Relaxed surfaces of IrIn31Sb32 (Cm)

Miller indices refer to the conventional cell with roughly a = 30.4 Å, b = 9.2 Å, c = 15.9 Å, beta = 100.1°. A slab's termination, or an adsorbate's site, needn't be the most stable one. Unless it was free, the lattice is the bulk crystal's, which may come from another functional.

A (30-1) slab (62 In, 2 Ir and 64 Sb atoms), relaxed in RPBE with the first 64 atoms held:
128
Lattice="9.4505 0 0 0 53.4345 0 0 0 21.8196" pbc="T T F"
Sb 2.38 4.893 5.739
Sb 7.071 4.893 5.739
Sb 2.368 11.515 5.734
Sb 7.082 11.515 5.734
Sb 2.36 31.565 5.703
Sb 7.091 31.565 5.703
Sb 2.366 38.25 5.737
Sb 7.084 38.25 5.737
Sb 2.339 51.619 5.744
Sb 7.112 51.619 5.744
Sb 2.394 18.239 5.763
Sb 7.057 18.239 5.763
Sb 2.028 25.243 5.823
Sb 7.422 25.243 5.823
Sb 2.358 44.903 5.791
Sb 7.093 44.903 5.791
In 4.725 6.415 6.512
In 0 12.925 6.537
In 4.725 12.939 6.524
In 0 19.603 6.548
In 0 32.988 6.51
In 4.725 32.981 6.518
In 0 39.655 6.537
In 4.725 39.675 6.541
In 4.725 46.331 6.548
In 4.725 53.004 6.513
In 0 53.082 6.545
In 0 6.29 6.564
In 4.725 19.71 6.581
In 4.725 26.27 6.579
In 0 46.343 6.563
Ir 0 25.803 7.262
Sb 0 28.237 8.17
In 2.429 3.518 8.304
In 7.022 3.518 8.304
Sb 0 8.563 8.329
In 2.512 10.072 8.299
In 6.938 10.072 8.299
In 2.369 16.844 8.346
In 7.082 16.844 8.346
Sb 4.725 22.006 8.322
In 2.338 30.117 8.253
In 7.112 30.117 8.253
Sb 0 35.2 8.345
Sb 4.725 35.221 8.326
In 2.348 36.896 8.342
In 7.102 36.896 8.342
Sb 4.725 48.569 8.348
In 2.364 50.251 8.339
In 7.086 50.251 8.339
Sb 4.725 1.766 8.357
Sb 0 1.875 8.369
Sb 0 15.169 8.352
Sb 4.725 15.157 8.364
Sb 0 21.805 8.39
In 2.249 23.624 8.357
In 7.202 23.624 8.357
Sb 4.725 28.492 8.396
Sb 0 41.874 8.37
Sb 4.725 41.868 8.391
In 2.356 43.539 8.393
In 7.095 43.539 8.393
Sb 0 48.577 8.368
Sb 4.725 8.266 8.641
Sb 2.886 5.834 10.203
Sb 6.565 5.834 10.203
Sb 2.336 31.828 10.625
Sb 7.114 31.828 10.625
In 0 6.782 10.698
Sb 2.384 18.521 10.717
Sb 7.067 18.521 10.717
In 4.725 33.532 10.733
Sb 2.359 38.553 10.735
Sb 7.091 38.553 10.735
Sb 2.363 45.261 10.742
Sb 7.087 45.261 10.742
Sb 2.378 52.025 10.739
Sb 7.073 52.025 10.739
In 0 0.305 10.825
Sb 2.399 11.607 10.761
Sb 7.051 11.607 10.761
In 0 13.363 10.784
In 4.725 13.412 10.811
In 4.725 20.289 10.773
Sb 2.363 25.2 10.805
Sb 7.088 25.2 10.805
In 0 26.91 10.793
In 0 33.569 10.799
In 0 40.276 10.85
In 0 46.979 10.85
In 4.725 46.983 10.838
In 4.725 0.379 10.91
In 0 20.2 10.854
In 4.725 26.911 10.895
In 4.725 40.262 10.86
Ir 4.725 4.878 11.878
In 2.444 9.04 12.239
In 7.007 9.04 12.239
In 2.296 3.651 12.308
In 7.154 3.651 12.308
In 2.379 16.273 12.515
In 7.071 16.273 12.515
In 2.366 36.326 12.55
In 7.085 36.326 12.55
In 2.367 22.992 12.631
In 7.084 22.992 12.631
In 2.36 29.705 12.56
In 7.09 29.705 12.56
In 2.363 43.075 12.601
In 7.087 43.075 12.601
In 2.356 49.813 12.563
In 7.095 49.813 12.563
Sb 4.725 7.224 13.028
Sb 0 2.165 13.139
Sb 4.725 2.267 13.202
Sb 0 14.854 13.308
Sb 4.725 34.877 13.335
Sb 0 7.962 13.351
Sb 4.725 14.849 13.363
Sb 0 21.569 13.435
Sb 4.725 21.55 13.41
Sb 0 28.292 13.378
Sb 4.725 28.332 13.449
Sb 0 34.92 13.384
Sb 0 41.657 13.421
Sb 4.725 41.656 13.425
Sb 0 48.387 13.403
Sb 4.725 48.396 13.387
